Relaxed structures from a DFT study of these cases:
- bulk wurtzite AlN; stress-free
- bulk bcc Ta; stress-free
- a shorted capacitor of wurtzite AlN (0001) between Ta(111) electrodes; 8 cation planes thick, bcc Ta strained to fit the film, abrupt single-domain model

They can include metastable forms, forms that only their symmetry keeps from distorting, and reference structures, such as a clean host or a free molecule. Many lattices were held, and may come from another functional. Learned potentials proposed many of the starting structures, and made any amorphous part.

A periodic stack of film and electrode (56 Al, 56 N and 27 Ta atoms), relaxed in r2SCAN+rVV10 with its third lattice vector free:
139
Lattice="-1.5503 8.0558 0 -7.7517 2.6853 0 1.0027 0.0136 28.9473" pbc="T T T"
Al -4.619 2.674 -0.001
N -6.207 5.395 1.83
N -7.749 8.039 1.828
N -4.687 8.05 1.825
N -1.564 8.055 1.836
N -4.676 2.66 1.889
N -1.536 2.687 1.882
N -3.128 5.393 1.883
Al -1.565 0.888 2.422
Al -6.22 3.586 2.422
Al -3.113 3.58 2.419
Al -1.557 6.267 2.423
Al -7.755 6.264 2.463
Al -4.666 6.275 2.463
Al -6.22 8.942 2.463
N -1.57 0.887 4.325
N -6.219 3.59 4.326
N -3.113 3.58 4.329
N -7.759 6.268 4.348
N -4.667 6.269 4.348
N -1.553 6.264 4.326
N -6.215 8.944 4.348
Al -4.665 2.69 4.917
Al -1.566 2.682 4.916
Al -6.213 5.37 4.938
Al -3.108 5.369 4.918
Al -7.766 8.056 4.939
Al -4.664 8.056 4.937
Al -1.563 8.056 4.916
N -4.665 2.685 6.818
N -1.563 2.683 6.815
N -6.214 5.369 6.83
N -3.112 5.37 6.818
N -7.766 8.055 6.829
N -4.664 8.055 6.827
N -1.563 8.054 6.815
Al -1.561 0.895 7.408
Al -6.215 3.577 7.412
Al -3.113 3.579 7.407
Al -7.768 6.263 7.413
Al -4.661 6.265 7.414
Al -1.564 6.266 7.413
Al -6.214 8.951 7.414
N -1.561 0.893 9.298
N -6.215 3.577 9.308
N -3.111 3.577 9.305
N -7.767 6.264 9.308
N -4.662 6.265 9.31
N -1.562 6.266 9.308
N -6.213 8.948 9.309
Al -4.663 2.682 9.893
Al -1.562 2.677 9.896
Al -6.215 5.37 9.892
Al -3.111 5.368 9.893
Al -7.764 8.054 9.899
Al -4.657 8.058 9.896
Al -1.569 8.056 9.898
N -4.663 2.68 11.787
N -1.561 2.67 11.79
N -6.216 5.371 11.786
N -3.109 5.368 11.787
N -7.763 8.054 11.798
N -4.652 8.061 11.791
N -1.574 8.059 11.791
Al -1.562 0.893 12.422
Al -6.219 3.574 12.362
Al -3.105 3.574 12.364
Al -7.772 6.257 12.379
Al -4.663 6.27 12.362
Al -1.563 6.274 12.38
Al -6.203 8.944 12.38
N -6.22 3.568 14.245
N -3.101 3.576 14.248
N -4.669 6.273 14.246
N -7.781 6.253 14.275
N -1.564 6.284 14.275
N -6.195 8.94 14.276
N -1.562 0.893 14.358
Al -4.659 2.694 14.82
Al -6.208 5.357 14.817
Al -3.125 5.368 14.817
Al -7.764 8.054 14.832
Al -1.579 2.705 14.918
Al -4.673 8.027 14.917
Al -1.534 8.058 14.918
N -4.649 2.718 16.684
N -6.196 5.336 16.681
N -3.151 5.366 16.681
N -7.766 8.053 16.704
N -1.613 2.731 16.887
N -4.678 7.986 16.878
N -1.494 8.071 16.884
Al -3.212 1.766 17.382
Al 0.016 1.88 17.389
Al -1.59 4.647 17.407
Al -6.353 7.049 17.403
Al -3.043 7.086 17.38
Al -7.599 9.777 17.411
Al -4.665 4.476 17.46
Ta -1.832 2.941 19.404
Ta -4.747 7.719 19.377
Ta -1.226 8.137 19.405
Ta -4.38 1.953 20.099
Ta -6.984 5.49 20.101
Ta -2.639 5.953 20.096
Ta -7.789 8.057 20.975
Ta -4.659 4.458 21.121
Ta -1.562 0.914 21.177
Ta -5.207 7.169 22.004
Ta -6.735 2.662 22.058
Ta -2.069 3.607 22.111
Ta -4.179 1.802 22.984
Ta -7.224 5.381 22.994
Ta -2.61 6.253 22.998
Ta -1.617 0.94 23.846
Ta -7.779 8.022 23.811
Ta -4.634 4.502 23.872
Ta -5.201 7.186 24.67
Ta -6.727 2.711 24.84
Ta -2.076 3.618 25.033
Ta -6.999 5.731 26.056
Ta -3.036 6.342 26.075
Ta -5.549 9.472 26.073
Ta -1.023 1.098 26.427
Ta -0.455 5.788 26.428
Ta -4.783 3.92 26.455
N -6.779 6.255 28.191
N -3.626 6.274 28.191
N -5.225 8.995 28.197
N -0.596 0.92 28.404
N -5.183 3.623 28.422
N -0.549 6.244 28.405
N -2.115 3.591 28.484
Al -0.575 2.745 28.934
Al -2.137 5.347 28.936
Al -5.209 5.451 28.886
Al -6.708 8.034 28.883
Al -3.716 8.043 28.878
Al -0.56 8.07 28.875
